Relaxed crystal structures

NH4Ge3O4(BO4) (P-1), relaxed in r2SCAN:
{"group": "P-1", "cell": {"a": 7.08, "b": 7.409, "c": 7.672, "alpha": 101.89, "beta": 103.09, "gamma": 105.56}, "sites": [["N", "2i", 0.1932, 0.3372, 0.3302], ["H", "2i", 0.0359, 0.2682, 0.289], ["H", "2i", 0.2481, 0.3138, 0.2174], ["H", "2i", 0.225, 0.4849, 0.3891], ["H", "2i", 0.2604, 0.277, 0.4246], ["Ge", "2i", 0.2251, 0.215, 0.8007], ["Ge", "2i", 0.2479, 0.8447, 0.2657], ["Ge", "2i", 0.3415, 0.6668, 0.8971], ["B", "2i", 0.3426, 0.8977, 0.6442], ["O", "2i", 0.019, 0.8942, 0.1845], ["O", "2i", 0.2418, 0.4327, 0.7372], ["O", "2i", 0.2476, 0.6504, 0.0874], ["O", "2i", 0.2504, 0.8178, 0.7798], ["O", "2i", 0.2546, 0.7523, 0.458], ["O", "2i", 0.2891, 0.0745, 0.6291], ["O", "2i", 0.3897, 0.2765, 0.0294], ["O", "2i", 0.4361, 0.0604, 0.2916]]}

Al23O27N5 (R3m), relaxed in r2SCAN:
{"group": "R3m", "cell": {"a": 11.272, "c": 13.745}, "sites": [["Al", "9b", 0.1672, 0.8328, 0.3333], ["Al", "9b", 0.0791, 0.9209, 0.1602], ["Al", "9b", 0.9194, 0.0806, 0.8443], ["Al", "18c", 0.0047, 0.2539, 0.5021], ["Al", "3a", 0, 0, 0.3691], ["Al", "3a", 0, 0, 0.6311], ["Al", "9b", 0.166, 0.834, 0.7059], ["Al", "9b", 0.8358, 0.1642, 0.2896], ["N", "3a", 0, 0, 0.2397], ["N", "3a", 0, 0, 0.7622], ["N", "9b", 0.1662, 0.8338, 0.5744], ["O", "9b", 0.8351, 0.1649, 0.424], ["O", "9b", 0.9135, 0.0865, 0.0948], ["O", "9b", 0.0879, 0.9121, 0.9068], ["O", "9b", 0.0871, 0.9129, 0.417], ["O", "9b", 0.9118, 0.0882, 0.5789], ["O", "18c", 0.3208, 0.4047, 0.4147], ["O", "18c", 0.6809, 0.59, 0.5811]]}

LiBaAl4O6N (P63mc), relaxed in r2SCAN:
{"group": "P6_3mc", "cell": {"a": 6.035, "c": 9.849}, "sites": [["Li", "2b", "1/3", "2/3", 0], ["Ba", "2b", "1/3", "2/3", 0.3738], ["Al", "2a", 0, 0, 0.4342], ["Al", "6c", 0.1682, 0.8318, 0.6893], ["O", "6c", 0.1569, 0.8431, 0.8684], ["O", "6c", 0.4906, 0.5094, 0.6373], ["N", "2a", 0, 0, 0.122]]}

LiSrAl4O6N (P31c), relaxed in r2SCAN:
{"group": "P31c", "cell": {"a": 5.997, "c": 9.743}, "sites": [["Li", "2b", "1/3", "2/3", 0], ["Sr", "2b", "1/3", "2/3", 0.6399], ["Al", "2a", 0, 0, 0.0739], ["Al", "6c", 0.1467, 0.8113, 0.3189], ["N", "2a", 0, 0, 0.3857], ["O", "6c", 0.5119, 0.5279, 0.3697], ["O", "6c", 0.0884, 0.7809, 0.1396]]}

AcAl11SiO17N2 (P63mc), relaxed in r2SCAN:
{"group": "P6_3mc", "cell": {"a": 5.563, "c": 22.415}, "sites": [["Ac", "2b", "1/3", "2/3", 0.75], ["Al", "2a", 0, 0, 0.0003], ["Al", "2a", 0, 0, 0.2735], ["Si", "2b", "1/3", "2/3", 0.0235], ["Al", "2b", "1/3", "2/3", 0.478], ["Al", "2b", "1/3", "2/3", 0.1922], ["Al", "2b", "1/3", "2/3", 0.3151], ["Al", "6c", 0.1721, 0.8279, 0.8979], ["Al", "6c", 0.174, 0.826, 0.6082], ["O", "2a", 0, 0, 0.1379], ["O", "2a", 0, 0, 0.3549], ["N", "2b", "1/3", "2/3", 0.9487], ["N", "2b", "1/3", "2/3", 0.559], ["O", "6c", 0.1784, 0.8216, 0.2549], ["O", "6c", 0.1673, 0.8327, 0.0498], ["O", "6c", 0.1549, 0.8451, 0.4489], ["O", "6c", 0.5024, 0.4976, 0.1541], ["O", "6c", 0.5042, 0.4958, 0.3528]]}

Ac3Al3Si3O12N2 (C2), relaxed in r2SCAN:
{"group": "C2", "cell": {"a": 14.144, "b": 8.289, "c": 4.953, "beta": 90.49}, "sites": [["Ac", "2a", 0, 0.42, 0], ["Ac", "4c", 0.2031, 0.792, 0.0013], ["Al", "2a", 0, 0.0114, 0], ["Si", "2b", 0, 0.7449, 0.5], ["Al", "4c", 0.1171, 0.1265, 0.4858], ["Si", "4c", 0.3326, 0.0057, 0.5272], ["O", "4c", 0.3301, -0.0041, 0.1994], ["O", "4c", 0.1533, 0.3217, 0.3478], ["N", "4c", 0.0848, 0.6287, 0.3428], ["O", "4c", 0.7713, 0.0627, 0.353], ["O", "4c", 0.0435, 0.1734, 0.7562], ["O", "4c", 0.0523, 0.8497, 0.7439], ["O", "4c", 0.8867, 1.0046, 0.8016]]}

AcAl11SiO17N2 (Cmc21), relaxed in r2SCAN:
{"group": "Cmc2_1", "cell": {"a": 5.549, "b": 9.662, "c": 22.215}, "sites": [["Ac", "4a", 0, 0.3322, 0.75], ["Al", "4a", 0, 0.0024, 0.0018], ["Al", "4a", 0, 0.0013, 0.271], ["Si", "4a", 0, 0.3238, 0.0254], ["Al", "4a", 0, 0.334, 0.4756], ["Al", "4a", 0, 0.3365, 0.1906], ["Al", "4a", 0, 0.335, 0.314], ["Al", "4a", 0, 0.1708, 0.8978], ["Al", "8b", 0.2589, 0.9124, 0.8978], ["Al", "4a", 0, 0.1695, 0.6096], ["Al", "8b", 0.2457, 0.9125, 0.608], ["O", "4a", 0, -0.0037, 0.1452], ["O", "4a", 0, 0.0015, 0.3542], ["N", "4a", 0, 0.3319, 0.9491], ["O", "4a", 0, 0.333, 0.5579], ["O", "4a", 0, 0.1801, 0.2539], ["O", "8b", 0.2695, 0.9118, 0.2537], ["N", "4a", 0, 0.1588, 0.0531], ["O", "8b", 0.2484, 0.9131, 0.0515], ["O", "4a", 0, 0.1559, 0.45], ["O", "8b", 0.2357, 0.9244, 0.4486], ["O", "4a", 0, 0.5058, 0.1507], ["O", "8b", 0.7577, 0.7487, 0.1534], ["O", "4a", 0, 0.5063, 0.3518], ["O", "8b", 0.7556, 0.7496, 0.3525]]}

LaAl11SiO17N2 (Cmc21), relaxed in r2SCAN:
{"group": "Cmc2_1", "cell": {"a": 5.539, "b": 9.638, "c": 22.063}, "sites": [["La", "4a", 0, 0.3326, 0.75], ["Al", "4a", 0, 0.0021, 0.0021], ["Al", "4a", 0, 0.0013, 0.2696], ["Si", "4a", 0, 0.3235, 0.0259], ["Al", "4a", 0, 0.3343, 0.4759], ["Al", "4a", 0, 0.3358, 0.1919], ["Al", "4a", 0, 0.3353, 0.3135], ["Al", "4a", 0, 0.1705, 0.8972], ["Al", "8b", 0.2588, 0.9122, 0.8972], ["Al", "4a", 0, 0.1702, 0.6107], ["Al", "8b", 0.246, 0.9132, 0.6092], ["O", "4a", 0, -0.0042, 0.1468], ["O", "4a", 0, 0.0018, 0.3537], ["N", "4a", 0, 0.3317, 0.9491], ["O", "4a", 0, 0.3335, 0.5586], ["O", "4a", 0, 0.1806, 0.2537], ["O", "8b", 0.2701, 0.9119, 0.2535], ["N", "4a", 0, 0.1585, 0.0539], ["O", "8b", 0.2484, 0.9128, 0.0523], ["O", "4a", 0, 0.1563, 0.4499], ["O", "8b", 0.236, 0.9245, 0.4485], ["O", "4a", 0, 0.506, 0.1522], ["O", "8b", 0.7598, 0.7473, 0.1552], ["O", "4a", 0, 0.5076, 0.3507], ["O", "8b", 0.757, 0.7494, 0.3514]]}

LiRaAl4O6N (P63mc), relaxed in r2SCAN:
{"group": "P6_3mc", "cell": {"a": 6.072, "c": 9.918}, "sites": [["Li", "2b", "1/3", "2/3", 0], ["Ra", "2b", "1/3", "2/3", 0.3752], ["Al", "2a", 0, 0, 0.4333], ["Al", "6c", 0.1681, 0.8319, 0.6889], ["O", "6c", 0.1558, 0.8442, 0.867], ["O", "6c", 0.4896, 0.5104, 0.6377], ["N", "2a", 0, 0, 0.1208]]}

NaBaAl4O6N (P63mc), relaxed in r2SCAN:
{"group": "P6_3mc", "cell": {"a": 6.106, "c": 10.021}, "sites": [["Na", "2b", "1/3", "2/3", 0], ["Ba", "2b", "1/3", "2/3", 0.3695], ["Al", "2a", 0, 0, 0.4315], ["Al", "6c", 0.1675, 0.8325, 0.688], ["O", "6c", 0.153, 0.847, 0.8633], ["O", "6c", 0.4881, 0.5119, 0.6409], ["N", "2a", 0, 0, 0.1177]]}

NaBaAl4O6N (Pna21), relaxed in PBEsol:
{"group": "Pna2_1", "cell": {"a": 10.601, "b": 6.125, "c": 9.992}, "sites": [["Na", "4a", 0.1673, 0.0086, 0], ["Ba", "4a", 0.1655, 0.9992, 0.3713], ["Al", "4a", 0.0001, 0.4942, 0.9309], ["Al", "4a", 0.079, 0.7587, 0.6949], ["Al", "4a", 0.0867, 0.2563, 0.683], ["Al", "4a", 0.1679, 0.5069, 0.1881], ["O", "4a", 0.0095, 0.0077, 0.6438], ["O", "4a", 0.051, 0.7486, 0.8692], ["O", "4a", 0.0993, 0.2946, 0.8588], ["O", "4a", 0.1506, 0.5572, 0.3621], ["O", "4a", 0.2411, 0.2213, 0.618], ["O", "4a", 0.2441, 0.7629, 0.6643], ["N", "4a", 0.0003, 0.4914, 0.1179]]}

NaBaAl4O6N (F-43m), relaxed in r2SCAN:
{"group": "F-43m", "cell": {"a": 8.617}, "sites": [["Na", "4a", 0, 0, 0], ["Ba", "4d", 0.75, 0.75, 0.75], ["N", "4c", 0.25, 0.25, 0.25], ["Al", "16e", 0.3769, 0.3769, 0.3769], ["O", "24f", 0.2685, 0, 0]]}

NaBaAl4O6N (P31c), relaxed in r2SCAN:
{"group": "P31c", "cell": {"a": 6.111, "c": 10.007}, "sites": [["Na", "2b", "1/3", "2/3", 0], ["Ba", "2b", "1/3", "2/3", 0.6295], ["Al", "2a", 0, 0, 0.0684], ["Al", "6c", 0.1579, 0.8231, 0.3119], ["N", "2a", 0, 0, 0.3821], ["O", "6c", 0.4969, 0.5213, 0.3589], ["O", "6c", 0.1211, 0.817, 0.1366]]}

NaRaAl4O6N (P63mc), relaxed in PBEsol:
{"group": "P6_3mc", "cell": {"a": 6.135, "c": 10.068}, "sites": [["Na", "2b", "1/3", "2/3", 0], ["Ra", "2b", "1/3", "2/3", 0.3717], ["Al", "2a", 0, 0, 0.4308], ["Al", "6c", 0.1675, 0.8325, 0.6878], ["O", "6c", 0.1532, 0.8468, 0.8631], ["O", "6c", 0.4881, 0.5119, 0.6403], ["N", "2a", 0, 0, 0.1172]]}

AcAl11GeO17N2 (Cmc21), relaxed in r2SCAN:
{"group": "Cmc2_1", "cell": {"a": 5.584, "b": 9.707, "c": 22.226}, "sites": [["Ac", "4a", 0, 0.3331, 0.75], ["Al", "4a", 0, 0.0016, 0.0017], ["Al", "4a", 0, 0.0004, 0.2681], ["Ge", "4a", 0, 0.3225, 0.0257], ["Al", "4a", 0, 0.3343, 0.4753], ["Al", "4a", 0, 0.3349, 0.1906], ["Al", "4a", 0, 0.3342, 0.3133], ["Al", "4a", 0, 0.1709, 0.8964], ["Al", "8b", 0.2578, 0.9136, 0.8964], ["Al", "4a", 0, 0.1685, 0.6104], ["Al", "8b", 0.2455, 0.9145, 0.6091], ["O", "4a", 0, -0.0037, 0.1485], ["O", "4a", 0, 0.0008, 0.353], ["N", "4a", 0, 0.3332, 0.9456], ["O", "4a", 0, 0.3334, 0.5577], ["O", "4a", 0, 0.1798, 0.2534], ["O", "8b", 0.2702, 0.9108, 0.2533], ["N", "4a", 0, 0.1521, 0.0551], ["O", "8b", 0.2355, 0.9178, 0.0538], ["O", "4a", 0, 0.1558, 0.4497], ["O", "8b", 0.2349, 0.9238, 0.4484], ["O", "4a", 0, 0.5045, 0.1509], ["O", "8b", 0.7582, 0.7479, 0.1534], ["O", "4a", 0, 0.5049, 0.351], ["O", "8b", 0.7552, 0.7489, 0.3516]]}

AcAl11GeO17N2 (Cmc21), relaxed in PBEsol:
{"group": "Cmc2_1", "cell": {"a": 5.596, "b": 9.726, "c": 22.172}, "sites": [["Ac", "4a", 0, 0.3332, 0.75], ["Al", "4a", 0, 0.0016, 0.0013], ["Al", "4a", 0, 0.0002, 0.2653], ["Ge", "4a", 0, 0.3222, 0.0255], ["Al", "4a", 0, 0.3342, 0.4748], ["Al", "4a", 0, 0.3346, 0.1905], ["Al", "4a", 0, 0.3341, 0.3126], ["Al", "4a", 0, 0.1707, 0.8954], ["Al", "8b", 0.2573, 0.9139, 0.8954], ["Al", "4a", 0, 0.1686, 0.6104], ["Al", "8b", 0.2459, 0.9148, 0.6092], ["O", "4a", 0, 0.9963, 0.1499], ["O", "4a", 0, 0.0007, 0.3517], ["N", "4a", 0, 0.3333, 0.945], ["O", "4a", 0, 0.3335, 0.5574], ["O", "4a", 0, 0.1806, 0.2526], ["O", "8b", 0.2716, 0.9103, 0.2525], ["N", "4a", 0, 0.1517, 0.0552], ["O", "8b", 0.2348, 0.918, 0.054], ["O", "4a", 0, 0.1556, 0.449], ["O", "8b", 0.2348, 0.9238, 0.4477], ["O", "4a", 0, 0.5048, 0.1511], ["O", "8b", 0.7591, 0.7475, 0.1536], ["O", "4a", 0, 0.5053, 0.3499], ["O", "8b", 0.7559, 0.7486, 0.3505]]}
